Relaxed point defects in Ca4ZrTi3Ge4O20 (P-1)

Each is one defect in a periodic cell, named by the atoms that it adds and removes. Nearby atoms may have rearranged, and its site needn't be the most stable one. Unless it was free, the lattice is the bulk crystal's, which may come from another functional.

As in place of one Ge atom (AsCa12Ge11O60Ti9Zr3, charge -1), loosely relaxed in r2SCAN:
96
Lattice="-6.3004 8.1065 -0.1263 7.1966 2.9324 7.4232 6.5007 5.0734 -7.2727" pbc="T T T"
O -0.095 11.501 -6.208
Ge 1.005 10.143 -5.97
O 5.64 6.105 -5.788
Ti 5.061 7.84 -5.466
O 3.17 7.193 -5.133
O 4.418 9.559 -5.038
O 3.97 12.181 -4.874
O 1.824 10.334 -4.411
Ca 5.666 4.925 -3.827
O 1.273 5.655 -3.773
Ti -3.023 10.643 -3.753
O 7.969 5.554 -3.693
Ti 3.617 10.581 -3.648
O 5.565 7.463 -3.534
Ca 1.198 8.204 -3.519
Ca 7.864 7.992 -3.401
O -1.22 10.942 -2.996
O 5.415 10.9 -2.929
O 3.294 8.973 -2.507
O -3.343 9.051 -2.542
Ge -2.253 7.68 -2.283
O 2.833 11.63 -2.269
O 2.487 3.584 -2.247
O 3.685 5.925 -2.213
Ge 11.033 7.549 -2.163
Ge 4.346 7.579 -2.247
O 4.023 14.022 -2.19
Ti 1.813 5.272 -1.856
Ti 2.182 13.346 -1.879
O -0.071 4.663 -1.588
O 7.023 12.698 -1.597
O 1.301 7.032 -1.516
Ge -0.4 11.088 -1.451
O 6.604 4.605 -1.422
O 7.82 6.95 -1.409
Ge 6.259 11.109 -1.399
O 0.743 9.773 -1.215
O 7.337 9.749 -1.119
O -1.459 7.782 -0.72
O 5.071 7.691 -0.648
O 11.778 7.699 -0.575
Ca 2.469 2.391 -0.293
Ca 9.499 10.436 -0.233
Ca 2.861 10.574 -0.208
O -1.956 3.167 -0.125
O 5.116 11.332 -0.063
O 4.725 3.078 0.008
Zr 0.508 8.081 0.02
O 2.287 4.848 0.086
Zr 6.986 8.06 0.082
O 2.651 13.031 0.062
O 9.362 12.969 0.105
Ca -2.098 5.703 0.281
Ca 4.878 13.8 0.34
Ca 4.539 5.553 0.357
O -4.353 8.397 0.572
O 8.928 8.332 0.793
O 2.388 8.518 0.829
O 0.121 6.379 1.24
O 6.665 6.375 1.352
O 0.401 3.372 1.451
Ge 1.168 4.983 1.471
Ge 7.798 5.038 1.541
O -0.441 9.079 1.488
O 6.095 9.148 1.55
O 0.788 11.514 1.478
O 7.505 11.459 1.563
Ti -1.069 10.797 1.81
Ti 5.479 10.9 1.878
O 3.656 10.562 2.075
O 3.562 6.595 2.21
Ge -3.606 8.482 2.166
O 3.358 2.026 2.263
As 3.381 8.453 2.311
O 5.074 12.702 2.31
O 4.6 4.345 2.38
Ge 9.694 8.48 2.369
O 10.767 7.103 2.606
O 1.824 4.961 3.1
O 8.668 5.167 3.067
Ca -0.366 7.883 3.387
Ca 6.185 8.021 3.55
O 1.992 8.612 3.482
Ti 3.682 5.421 3.652
O -0.529 10.419 3.725
Ca 1.814 11.085 3.734
O 6.098 10.508 3.803
O 5.534 5.886 4.365
O 3.43 3.827 4.915
O 3.014 6.533 5.044
O 4.276 8.954 5.209
Ti 2.407 8.266 5.419
O 1.765 9.992 5.74
Ge 6.361 5.982 5.917
O 7.492 4.652 6.169
Zr 0.914 11.041 7.248

As in place of one Ge atom (AsCa12Ge11O60Ti9Zr3, atomic moments summing to 0.8 μB), loosely relaxed in r2SCAN:
96
Lattice="-6.3004 8.1065 -0.1263 7.1966 2.9324 7.4232 6.5007 5.0734 -7.2727" pbc="T T T"
O -0.12 11.469 -6.199
Ge 1.005 10.138 -5.96
O 5.647 6.107 -5.772
Ti 5.06 7.839 -5.437
O 3.181 7.18 -5.109
O 4.402 9.558 -5.041
O 3.954 12.188 -4.87
O 1.814 10.305 -4.406
Ca 5.658 4.941 -3.804
O 1.271 5.638 -3.773
O 7.96 5.584 -3.692
Ti -3.04 10.644 -3.745
Ti 3.623 10.592 -3.657
O 5.578 7.491 -3.524
Ca 1.212 8.199 -3.483
Ca 7.881 8.092 -3.409
O -1.225 10.928 -3.025
O 5.423 10.885 -2.941
O -3.355 9.041 -2.551
O 3.296 8.994 -2.476
Ge -2.281 7.655 -2.331
O 2.835 11.639 -2.292
O 2.489 3.571 -2.239
O 3.686 5.936 -2.226
Ge 4.349 7.592 -2.248
Ge 11.029 7.557 -2.155
O 4.028 14.026 -2.211
Ti 1.814 5.278 -1.865
Ti 2.173 13.358 -1.901
O -0.061 4.649 -1.572
O 7.01 12.69 -1.598
O 6.601 4.606 -1.454
O 1.29 7.028 -1.507
Ge -0.411 11.09 -1.473
O 7.846 6.97 -1.427
Ge 6.261 11.092 -1.408
O 0.721 9.761 -1.237
O 7.356 9.745 -1.133
O -1.504 7.742 -0.755
O 5.081 7.702 -0.654
O 11.773 7.694 -0.566
Ca 2.491 2.382 -0.275
Ca 2.871 10.521 -0.291
Ca 9.536 10.403 -0.243
O -1.934 3.16 -0.102
O 5.125 11.283 -0.056
O 4.734 3.097 -0.001
Zr 0.417 8.072 -0.006
O 2.655 12.991 0.041
O 2.302 4.887 0.079
Zr 7.001 8.047 0.069
O 9.349 12.945 0.11
Ca -2.106 5.68 0.279
Ca 4.873 13.766 0.339
Ca 4.547 5.6 0.358
O -4.358 8.385 0.585
O 8.926 8.346 0.801
O 2.356 8.446 0.798
O 0.075 6.376 1.222
O 6.695 6.361 1.32
Ge 1.163 5.009 1.441
O 0.424 3.393 1.502
Ge 7.815 5.018 1.525
O -0.476 9.095 1.475
O 0.783 11.508 1.5
O 6.045 9.094 1.556
O 7.475 11.45 1.569
Ti -1.073 10.83 1.811
Ti 5.594 10.88 1.877
O 3.624 10.395 2.118
Ge -3.612 8.503 2.176
O 3.351 2.048 2.258
O 4.558 4.395 2.34
As 3.243 8.576 2.292
O 4.969 12.596 2.297
O 3.952 6.874 2.369
Ge 9.7 8.466 2.376
O 10.767 7.077 2.6
O 1.925 5.113 3.022
O 8.648 5.184 3.07
Ca -0.421 7.902 3.393
Ca 6.18 7.913 3.516
O 1.931 8.62 3.476
Ti 3.749 5.46 3.69
O -0.542 10.457 3.723
O 6.113 10.496 3.789
Ca 1.745 11.17 3.82
O 5.577 5.803 4.411
O 3.45 3.862 4.909
O 3.021 6.533 5.065
O 4.245 8.931 5.115
Ti 2.384 8.255 5.446
O 1.768 9.979 5.765
Ge 6.4 5.962 5.961
O 7.523 4.624 6.189
Zr 0.907 11.027 7.283

As in place of one Ge atom (AsCa24Ge23O120Ti18Zr6, charge +1), loosely relaxed in r2SCAN:
192
Lattice="-13.3318 0.0671 -0.1845 -5.7697 11.0725 7.2047 -0.696 2.141 -14.6959" pbc="T T T"
O -12.092 2.519 -14.163
O -5.433 2.473 -14.081
O -8.219 3.243 -13.285
O -1.555 3.198 -13.189
Ti -15.474 4.992 -13.035
Ti -8.809 4.972 -12.94
Ge -11.342 2.638 -12.578
O -10.673 4.294 -12.612
Ge -4.682 2.597 -12.494
O -4.014 4.251 -12.534
Ca -8.207 2.054 -11.32
O -12.573 2.739 -11.304
Ca -1.542 2.021 -11.231
O -5.91 2.702 -11.219
O -14.956 4.648 -11.127
Ti -10.265 7.661 -11.149
Ti -3.585 7.675 -11.091
O -8.287 4.632 -11.036
Ca -12.672 5.288 -11.019
Ca -5.983 5.267 -10.927
O -15.104 8.034 -10.551
O -8.457 8.015 -10.467
O -10.571 6.108 -9.989
O -3.909 6.078 -9.896
Ge -9.505 4.706 -9.753
O -11.02 8.757 -9.81
O -10.179 3.061 -9.724
Ge -2.849 4.683 -9.664
O -4.353 8.719 -9.718
O -3.52 3.032 -9.627
Ti -12.055 2.39 -9.398
Ti -11.668 10.462 -9.362
Ti -5.391 2.362 -9.31
O -13.924 1.751 -9.084
O -12.631 4.123 -9.056
O -13.54 9.819 -9.14
O -7.258 1.719 -8.994
O -5.975 4.089 -8.969
Ge -14.278 8.205 -9.005
O -6.9 9.795 -9.038
Ge -7.629 8.18 -8.914
O -13.156 6.87 -8.77
O -6.506 6.845 -8.686
O -15.427 4.867 -8.264
O -8.766 4.842 -8.169
Ca -4.326 7.529 -7.754
Ca -10.999 7.557 -7.822
Zr -13.497 5.174 -7.551
O -8.767 8.315 -7.554
O -15.416 8.35 -7.647
O -17.866 10.11 -7.581
Zr -13.136 13.244 -7.577
O -11.557 2.007 -7.453
Zr -6.827 5.148 -7.462
O -11.201 10.087 -7.476
O -4.901 1.959 -7.367
Ca -15.636 10.863 -7.286
Ca -9.322 2.757 -7.161
Ca -8.944 10.835 -7.189
Ca -2.672 2.72 -7.069
O -11.566 5.478 -6.825
O -4.896 5.446 -6.745
O -13.463 11.551 -6.362
O -13.834 3.472 -6.327
O -6.793 11.521 -6.27
O -7.16 3.449 -6.243
Ge -12.686 2.164 -6.096
Ge -12.351 10.215 -6.112
Ge -6.038 2.114 -6.01
O -14.351 6.228 -6.041
O -7.688 6.196 -5.953
O -13.058 8.592 -6.008
Ge -5.674 10.183 -6.039
O -6.402 8.567 -5.921
Ti -14.935 7.957 -5.704
Ti -8.269 7.924 -5.612
O -16.804 7.281 -5.376
O -10.143 7.253 -5.283
O -15.603 9.673 -5.321
O -9.309 1.567 -5.195
Ge -10.813 5.601 -5.24
Ge -4.145 5.562 -5.159
O -8.945 9.64 -5.232
O -2.663 1.495 -5.104
O -16.051 12.315 -5.143
O -9.39 12.276 -5.059
O -9.753 4.206 -5.011
O -3.083 4.165 -4.927
O -18.185 10.424 -4.674
O -11.527 10.389 -4.57
O -11.886 2.324 -4.538
O -5.218 2.305 -4.461
Ca -14.335 5.053 -4.083
Ca -7.669 5.015 -3.997
O -12.038 5.71 -3.96
O -5.372 5.661 -3.882
Ti -16.378 10.713 -3.947
Ti -9.711 10.681 -3.86
Ti -10.073 2.608 -3.815
O -14.412 7.614 -3.789
Ti -3.411 2.575 -3.728
O -7.749 7.582 -3.702
Ca -12.111 8.26 -3.672
Ca -5.453 8.229 -3.599
O -14.567 10.994 -3.215
O -8.258 2.88 -3.1
O -7.906 10.966 -3.128
O -1.605 2.857 -3.003
O -16.709 9.11 -2.748
O -10.403 1.009 -2.615
O -10.036 9.085 -2.648
O -17.152 11.748 -2.568
O -3.748 0.969 -2.534
Ge -15.656 7.712 -2.531
O -10.485 11.718 -2.483
O -10.842 3.649 -2.437
O -4.187 3.603 -2.35
O -9.645 6.032 -2.385
Ge -8.977 7.686 -2.427
O -2.988 5.993 -2.296
Ti -11.519 5.36 -2.059
Ti -4.86 5.319 -1.975
O -13.39 4.724 -1.754
O -6.737 4.686 -1.658
O -12.079 7.103 -1.69
Ge -13.75 11.175 -1.666
Ge -14.118 3.105 -1.636
O -5.445 7.051 -1.636
Ge -7.085 11.138 -1.582
Ge -7.453 3.064 -1.545
O -12.995 1.771 -1.405
O -12.628 9.836 -1.417
O -6.333 1.721 -1.327
O -5.964 9.805 -1.345
O -14.909 7.833 -0.934
O -8.237 7.805 -0.836
Ca -17.125 10.557 -0.605
Ca -10.832 2.454 -0.476
Ca -10.454 10.537 -0.542
Ca -4.164 2.421 -0.381
O -14.888 11.308 -0.307
Zr -13.327 0.074 -0.182
O -8.594 3.206 -0.189
Zr -13.017 8.133 -0.224
O -8.217 11.27 -0.21
O -1.931 3.175 -0.098
O -11.027 4.974 -0.118
Zr -6.299 8.106 -0.133
O -4.379 4.938 -0.031
Ca -15.48 5.741 0.079
Ca -8.778 5.688 0.106
O -11.014 8.438 0.558
O -4.375 8.414 0.591
O -13.294 6.447 1.008
O -6.645 6.415 1.094
Ge -12.173 5.109 1.232
O -19.178 11.604 1.232
Ge -5.518 5.082 1.327
O -13.801 9.196 1.299
O -12.532 11.572 1.347
O -12.902 3.496 1.356
O -6.247 3.466 1.445
O -7.155 9.165 1.383
Ti -14.404 10.93 1.634
Ti -7.653 10.91 1.709
O -15.449 4.566 2.042
Ge -16.953 8.6 1.99
O -16.27 10.247 1.954
O -8.784 4.574 2.123
As -10.301 8.586 2.087
O -9.635 10.158 2.053
O -15.889 7.207 2.218
O -9.255 7.267 2.306
O -11.353 5.291 2.784
O -4.698 5.257 2.875
Ca -13.838 8.018 3.253
Ca -7.124 7.997 3.345
O -11.492 8.652 3.301
O -4.845 8.642 3.452
O -13.891 10.579 3.544
O -7.224 10.547 3.627
Ca -18.24 11.272 3.576
Ca -11.642 11.32 3.7
Ge -15.118 10.683 4.821
O -15.786 9.03 4.853
O -9.134 9.006 4.946
Ge -8.452 10.656 4.907
Ti -4.326 8.291 5.363
O -18.238 10.089 5.519
O -11.6 10.041 5.585
O -14.366 10.804 6.405
O -7.697 10.771 6.488

As in place of one Ge atom (AsCa12Ge11O60Ti9Zr3, charge +1), loosely relaxed in HSE06:
96
Lattice="-6.3004 8.1065 -0.1263 7.1966 2.9324 7.4232 6.5007 5.0734 -7.2727" pbc="T T T"
O -0.126 11.476 -6.19
Ge 1.004 10.167 -5.934
O 5.65 6.136 -5.782
Ti 5.061 7.853 -5.426
O 3.204 7.166 -5.115
O 4.383 9.567 -5.045
O 3.931 12.211 -4.875
O 1.816 10.307 -4.395
Ca 5.656 4.951 -3.816
O 1.307 5.653 -3.766
O 7.961 5.604 -3.699
Ti 3.629 10.609 -3.675
Ti 3.25 2.541 -3.634
O 5.568 7.503 -3.525
Ca 1.234 8.194 -3.46
Ca 7.856 8.147 -3.408
O -1.247 10.922 -3.031
O 5.416 10.906 -2.938
O -3.377 9.038 -2.572
O 3.31 9.01 -2.47
Ge -2.319 7.651 -2.353
O 2.486 3.573 -2.261
O 2.847 11.651 -2.315
O 3.676 5.968 -2.19
Ge 4.356 7.609 -2.243
O 4.032 14.035 -2.234
Ge 11.019 7.559 -2.14
Ti 1.814 5.283 -1.871
Ti 2.163 13.356 -1.923
O -0.051 4.634 -1.583
O 7.005 12.663 -1.565
O 6.606 4.596 -1.496
O 1.253 7.016 -1.492
Ge -0.42 11.093 -1.491
O 7.893 6.973 -1.446
Ge 6.257 11.069 -1.406
O 7.36 9.729 -1.157
O 0.698 9.761 -1.24
O -1.554 7.754 -0.772
O 5.107 7.72 -0.662
O 11.761 7.682 -0.56
Ca 2.889 10.478 -0.377
Ca 2.504 2.386 -0.301
Ca 9.542 10.409 -0.232
O -1.923 3.17 -0.096
O 4.751 3.128 -0.002
Zr 0.322 8.072 -0.04
O 5.138 11.221 -0.032
O 2.64 12.959 0.021
O 2.293 4.893 0.062
Zr 7.032 8.031 0.053
Zr 13.69 8.002 0.147
O 9.324 12.953 0.118
Ca 4.552 5.61 0.304
Ca -2.118 5.674 0.276
Ca 4.866 13.726 0.351
O -4.387 8.416 0.59
O 2.314 8.388 0.746
O 8.945 8.348 0.795
O 0.061 6.388 1.188
O 6.699 6.347 1.267
Ge 1.165 5.04 1.421
Ge 7.816 5.016 1.51
O -0.468 9.151 1.471
O 0.776 11.526 1.549
O 0.418 3.443 1.554
O 6.182 9.111 1.557
O 7.474 11.483 1.6
Ti 5.221 2.76 1.941
Ti 5.682 10.848 1.89
O 3.367 2.061 2.246
Ge -3.625 8.531 2.167
O 3.712 10.071 2.227
O 4.547 4.492 2.316
As 3.033 8.515 2.269
O 4.887 12.492 2.299
Ge 9.711 8.463 2.368
O 4.068 7.198 2.487
O 10.765 7.067 2.601
O 1.99 5.206 2.964
O 8.647 5.206 3.047
Ca -0.5 7.951 3.419
Ca 6.215 7.925 3.517
O 1.849 8.594 3.479
Ti 3.766 5.441 3.734
O -0.577 10.513 3.721
O 6.11 10.475 3.806
Ca 1.677 11.26 3.897
O 5.57 5.814 4.418
O 3.471 3.895 4.89
O 3.019 6.546 5.062
O 4.193 8.946 5.132
Ti 2.361 8.248 5.505
O 1.728 9.958 5.77
Ge 6.398 5.967 5.964
O 7.496 4.611 6.18

As in place of one Ge atom (AsCa12Ge11O60Ti9Zr3, atomic moments summing to 0.9 μB), loosely relaxed in HSE06:
96
Lattice="-6.3004 8.1065 -0.1263 7.1966 2.9324 7.4232 6.5007 5.0734 -7.2727" pbc="T T T"
O -0.11 11.483 -6.173
Ge 1.027 10.168 -5.927
O 5.648 6.142 -5.782
Ti 5.058 7.847 -5.436
O 3.198 7.167 -5.107
O 4.372 9.57 -5.06
O 3.93 12.214 -4.867
O 1.797 10.304 -4.36
Ca 5.661 4.947 -3.831
O 1.298 5.65 -3.766
O 7.961 5.608 -3.697
Ti 3.629 10.6 -3.689
O 5.568 7.505 -3.524
Ca 1.24 8.196 -3.452
Ca 7.856 8.149 -3.404
O -1.241 10.927 -3.04
O 5.402 10.863 -2.941
O -3.354 9.045 -2.588
O 3.307 9.002 -2.47
Ge -2.296 7.652 -2.357
O 2.491 3.575 -2.27
O 2.854 11.659 -2.312
O 4.027 14.042 -2.25
O 3.672 5.967 -2.197
Ge 4.358 7.606 -2.24
Ge 11.026 7.561 -2.135
Ti 1.81 5.285 -1.873
Ti 2.168 13.358 -1.922
O -0.045 4.625 -1.57
O 6.611 4.593 -1.497
O 1.238 7.009 -1.488
Ge -0.418 11.093 -1.498
O 6.857 12.696 -1.523
O 7.884 6.976 -1.44
Ge 6.224 11.07 -1.396
O 0.7 9.761 -1.241
O 7.342 9.734 -1.148
O -1.55 7.807 -0.765
O 5.108 7.716 -0.66
O 11.77 7.676 -0.556
Ca 2.876 10.475 -0.378
Ca 2.512 2.375 -0.316
Ca 9.513 10.452 -0.203
O -1.924 3.156 -0.102
O 4.752 3.128 -0.012
Zr 0.32 8.078 -0.02
O 5.098 11.167 -0.019
O 2.658 12.965 0.017
O 2.296 4.884 0.058
Zr 7.027 8.037 0.059
Ca -2.138 5.669 0.221
O 9.371 12.937 0.183
Ca 4.552 5.613 0.312
Ca 4.926 13.682 0.29
O -4.382 8.433 0.597
O 2.331 8.39 0.716
O 8.934 8.361 0.798
O 0.055 6.38 1.176
O 6.702 6.335 1.253
Ge 1.161 5.036 1.41
O 0.412 3.442 1.549
Ge 7.828 5.015 1.502
O -0.466 9.146 1.483
O 0.79 11.521 1.532
O 6.176 9.097 1.578
O 7.466 11.487 1.595
Ti 5.221 2.78 1.949
Ti 5.686 10.843 1.892
Ge -3.621 8.537 2.171
O 3.709 10.074 2.242
O 3.37 2.065 2.257
O 4.559 4.478 2.302
As 3.019 8.519 2.257
O 4.892 12.503 2.276
Ge 9.705 8.463 2.368
O 4.053 7.194 2.484
O 10.767 7.076 2.6
O 1.987 5.189 2.95
O 8.652 5.206 3.041
Ca -0.497 7.949 3.449
O 1.81 8.584 3.428
Ca 6.168 7.962 3.564
Ti 4.152 13.578 3.649
O -0.57 10.524 3.724
Ti 3.747 5.456 3.764
O 6.143 10.532 3.801
Ca 1.696 11.251 3.884
O 5.581 5.804 4.407
O 3.465 3.878 4.893
O 3.018 6.476 5.062
O 4.333 8.926 5.108
Ti 2.345 8.272 5.473
O 1.746 10.044 5.772
Ge 6.397 5.96 5.958
O 7.508 4.622 6.182
Zr 0.907 11.022 7.287

As in place of one Ge atom (AsCa12Ge11O60Ti9Zr3, charge -1), loosely relaxed in HSE06:
96
Lattice="-6.3004 8.1065 -0.1263 7.1966 2.9324 7.4232 6.5007 5.0734 -7.2727" pbc="T T T"
O -0.076 11.507 -6.215
Ge 1.007 10.142 -5.969
O 5.641 6.118 -5.798
Ti 5.059 7.841 -5.465
O 3.181 7.184 -5.134
O 4.415 9.561 -5.035
O 3.951 12.184 -4.874
O 1.832 10.322 -4.418
Ca 5.663 4.927 -3.836
O 1.281 5.66 -3.77
Ti -3.019 10.644 -3.757
O 7.971 5.564 -3.69
Ti 3.617 10.581 -3.65
O 5.555 7.462 -3.538
Ca 1.196 8.204 -3.51
Ca 7.858 7.997 -3.391
O -1.232 10.957 -2.982
O 5.404 10.91 -2.92
O 3.308 8.974 -2.506
O -3.323 9.051 -2.547
O 2.485 3.587 -2.255
Ge -2.246 7.677 -2.286
O 2.835 11.632 -2.278
O 3.667 5.936 -2.208
Ge 11.037 7.546 -2.159
Ge 4.347 7.575 -2.248
O 4.008 14.037 -2.185
Ti 1.806 5.268 -1.861
Ti 2.179 13.346 -1.881
O -0.06 4.645 -1.585
O 7.039 12.674 -1.614
O 1.296 7.02 -1.505
O 6.616 4.588 -1.432
O 7.823 6.94 -1.402
Ge -0.405 11.088 -1.447
Ge 6.257 11.107 -1.399
O 0.727 9.769 -1.211
O 7.323 9.743 -1.119
O 5.086 7.676 -0.661
O -1.445 7.767 -0.733
O 11.795 7.681 -0.582
Ca 2.478 2.388 -0.307
Ca 9.498 10.441 -0.24
Ca 2.87 10.566 -0.214
O -1.949 3.164 -0.122
O 5.125 11.336 -0.06
O 4.735 3.083 0.018
Zr 0.5 8.078 0.016
O 2.278 4.844 0.082
Zr 6.985 8.06 0.081
O 2.645 13.02 0.058
O 9.354 12.97 0.1
Ca -2.098 5.704 0.287
Ca 4.53 5.556 0.374
Ca 4.878 13.8 0.354
O -4.369 8.415 0.583
O 8.914 8.349 0.8
O 2.375 8.516 0.823
O 0.139 6.386 1.242
O 6.683 6.376 1.345
O 0.385 3.393 1.46
Ge 1.174 4.984 1.469
Ge 7.805 5.036 1.541
O -0.438 9.086 1.482
O 6.091 9.155 1.539
O 0.775 11.532 1.49
O 7.491 11.476 1.573
Ti -1.064 10.801 1.821
Ti 5.464 10.899 1.881
O 3.671 10.563 2.079
O 3.563 6.597 2.223
Ge -3.614 8.488 2.168
O 3.373 2.013 2.263
As 3.358 8.444 2.3
O 5.078 12.709 2.321
O 4.594 4.339 2.389
Ge 9.69 8.487 2.368
O 10.753 7.109 2.612
O 1.84 4.948 3.087
O 8.683 5.162 3.055
Ca -0.371 7.884 3.381
Ca 6.196 8.019 3.539
O 1.997 8.608 3.483
Ti 3.681 5.421 3.651
O -0.535 10.42 3.727
Ca 1.826 11.082 3.732
O 6.092 10.497 3.797
O 5.528 5.896 4.374
O 3.447 3.831 4.915
O 3.018 6.537 5.035
O 4.261 8.967 5.206
Ti 2.403 8.265 5.418
O 1.764 9.983 5.746
Ge 6.36 5.979 5.918
O 7.482 4.647 6.172
Zr 0.915 11.042 7.247

Se in place of one Ti atom (Ca12Ge12O60SeTi8Zr3, charge +2), loosely relaxed in r2SCAN:
96
Lattice="-6.3004 8.1065 -0.1263 7.1966 2.9324 7.4232 6.5007 5.0734 -7.2727" pbc="T T T"
Zr 6.465 5.097 -7.22
Ge 0.946 10.14 -5.985
O 5.687 6.111 -5.75
Ti 5.077 7.885 -5.411
O 3.21 7.178 -5.157
O 4.448 9.572 -5.027
O 3.949 12.218 -4.869
O 1.862 10.317 -4.501
Ca 5.637 4.98 -3.755
O 1.319 5.654 -3.785
O 7.95 5.598 -3.703
Ti 3.613 10.63 -3.66
Ti 3.265 2.55 -3.63
O 5.581 7.517 -3.519
Ca 1.201 8.2 -3.508
Ca 7.877 8.164 -3.423
O -1.228 10.906 -3.034
O 5.442 10.957 -2.92
O -3.418 9.027 -2.556
O 3.288 9.021 -2.489
Ge -2.364 7.644 -2.33
O 2.823 11.639 -2.316
O 2.502 3.568 -2.244
O 3.704 5.962 -2.199
Ge 4.347 7.627 -2.248
Ge 10.995 7.596 -2.152
O 4.031 14.048 -2.23
Ti 1.828 5.282 -1.878
Ti 2.156 13.375 -1.922
O -0.037 4.627 -1.595
O 6.585 4.62 -1.472
O 1.26 7.028 -1.542
O 7.874 6.989 -1.464
Ge -0.415 11.095 -1.482
O 7.072 12.739 -1.549
Ge 6.296 11.079 -1.393
O 0.708 9.762 -1.248
O 7.41 9.755 -1.153
O -1.577 7.708 -0.765
O 5.084 7.765 -0.657
O 11.758 7.728 -0.572
Ca 2.492 2.397 -0.27
Ca 2.889 10.452 -0.341
Ca 9.597 10.344 -0.228
O -1.904 3.173 -0.088
Zr 0.376 8.046 -0.062
O 4.745 3.118 0.006
Zr 7.026 8.044 0.05
O 5.158 11.29 -0.049
O 2.635 12.953 0.014
O 9.289 12.983 0.012
O 2.31 4.916 0.063
Ca 4.559 5.629 0.268
Ca -2.107 5.682 0.3
Ca 4.815 13.778 0.366
O -4.373 8.385 0.568
O 8.968 8.298 0.779
O 2.248 8.393 0.772
O 0.031 6.371 1.179
O 7.023 14.385 1.183
O 6.686 6.355 1.285
Ge 1.167 5.048 1.418
O 0.461 3.417 1.53
Ge 7.812 5.018 1.503
O -0.495 9.12 1.469
O 6.151 9.1 1.543
O 7.477 11.444 1.603
O 0.767 11.52 1.553
Ti -1.066 10.804 1.791
Ti 5.584 10.825 1.906
O 3.352 2.07 2.241
Ge -3.633 8.524 2.161
O 3.694 10.176 2.241
O 4.519 4.492 2.296
Ge 3.088 8.515 2.299
O 4.926 12.529 2.303
Ge 9.731 8.463 2.357
O 4.13 7.128 2.539
O 10.794 7.071 2.603
O 8.642 5.223 3.048
O 1.97 5.252 2.98
Ca -0.526 7.961 3.421
Ca 6.281 7.844 3.453
Ti 3.812 5.464 3.602
O 1.871 8.574 3.67
O -0.575 10.516 3.72
O 6.049 10.383 3.827
Ca 1.689 11.266 3.859
O 5.538 5.807 4.447
O 3.458 3.95 4.889
O 2.899 6.659 5.141
O 4.086 8.88 5.193
Se 2.339 8.241 5.455
O 1.796 9.844 5.789
Ge 6.416 5.955 5.968
O 7.504 4.568 6.147

Se in place of one Ti atom (Ca12Ge12O60SeTi8Zr3), loosely relaxed in r2SCAN:
96
Lattice="-6.3004 8.1065 -0.1263 7.1966 2.9324 7.4232 6.5007 5.0734 -7.2727" pbc="T T T"
Zr 6.482 5.089 -7.233
O -0.113 11.473 -6.201
Ge 1.004 10.144 -5.907
O 5.661 6.122 -5.763
Ti 5.065 7.88 -5.427
O 3.204 7.184 -5.127
O 4.375 9.557 -5.042
O 3.931 12.189 -4.874
O 1.772 10.323 -4.33
Ca 5.655 4.972 -3.792
O 1.309 5.644 -3.798
O 7.955 5.595 -3.715
Ti 3.594 10.595 -3.645
O 5.582 7.514 -3.523
Ca 1.188 8.188 -3.479
Ca 7.894 8.159 -3.437
O -1.226 10.929 -3.066
O 5.417 10.836 -2.957
O -3.383 9.064 -2.582
O 3.271 8.993 -2.473
O 2.491 3.572 -2.276
Ge -2.326 7.679 -2.345
O 2.866 11.651 -2.275
O 4.029 14.043 -2.285
O 3.696 5.956 -2.21
Ge 4.352 7.615 -2.246
Ge 11.027 7.578 -2.173
Ti 1.816 5.284 -1.887
Ti 2.177 13.378 -1.929
O -0.06 4.639 -1.602
O 6.614 4.606 -1.488
O 1.235 7.007 -1.53
O 7.871 6.992 -1.473
Ge -0.415 11.095 -1.51
O 6.706 12.776 -1.476
Ge 6.19 11.082 -1.39
O 0.691 9.745 -1.275
O 7.372 9.798 -1.142
O -1.578 7.744 -0.759
O 5.104 7.745 -0.663
O 11.787 7.679 -0.588
Ca 2.515 2.375 -0.312
Ca 2.817 10.477 -0.3
Ca 9.54 10.466 -0.211
O -1.895 3.158 -0.101
O 4.743 3.116 -0.03
O 2.307 4.889 0.047
Zr 0.36 8.064 -0.023
Zr 7.039 8.073 0.03
O 5.05 11.128 -0.019
O 2.681 13.008 0.003
O 9.417 12.931 0.247
Ca 4.957 13.661 0.232
Ca 4.547 5.648 0.337
Ca -2.109 5.672 0.278
O -4.366 8.397 0.568
O 2.295 8.379 0.703
O 8.964 8.35 0.761
O 0.039 6.359 1.18
O 6.703 6.362 1.255
Ge 1.174 5.035 1.41
O 0.437 3.422 1.536
Ge 7.832 5.032 1.477
O -0.472 9.112 1.478
O 0.831 11.505 1.468
O 6.172 9.084 1.566
O 7.44 11.468 1.621
Ti 5.23 2.764 1.919
Ti 5.584 10.808 1.9
O 3.361 2.063 2.237
Ge -3.615 8.52 2.156
O 4.589 4.445 2.278
Ge 3.079 8.497 2.268
Ge 9.726 8.469 2.341
O 3.702 10.16 2.27
O 4.91 12.536 2.259
O 4.131 7.108 2.502
O 10.799 7.086 2.582
O 1.996 5.22 2.953
O 8.643 5.237 3.03
Ca -0.532 7.943 3.446
Ca 6.248 7.839 3.468
O 1.82 8.606 3.558
Ti 3.794 5.503 3.721
Ti 10.467 5.498 3.746
O -0.538 10.51 3.704
O 6.093 10.442 3.818
Ca 1.712 11.272 3.799
O 5.67 5.713 4.376
O 3.447 3.871 4.869
O 3.156 6.475 5.081
O 4.152 8.942 5.111
Se 2.338 8.38 5.419
O 1.805 10.016 5.725
Ge 6.424 5.946 5.951
O 7.548 4.608 6.201
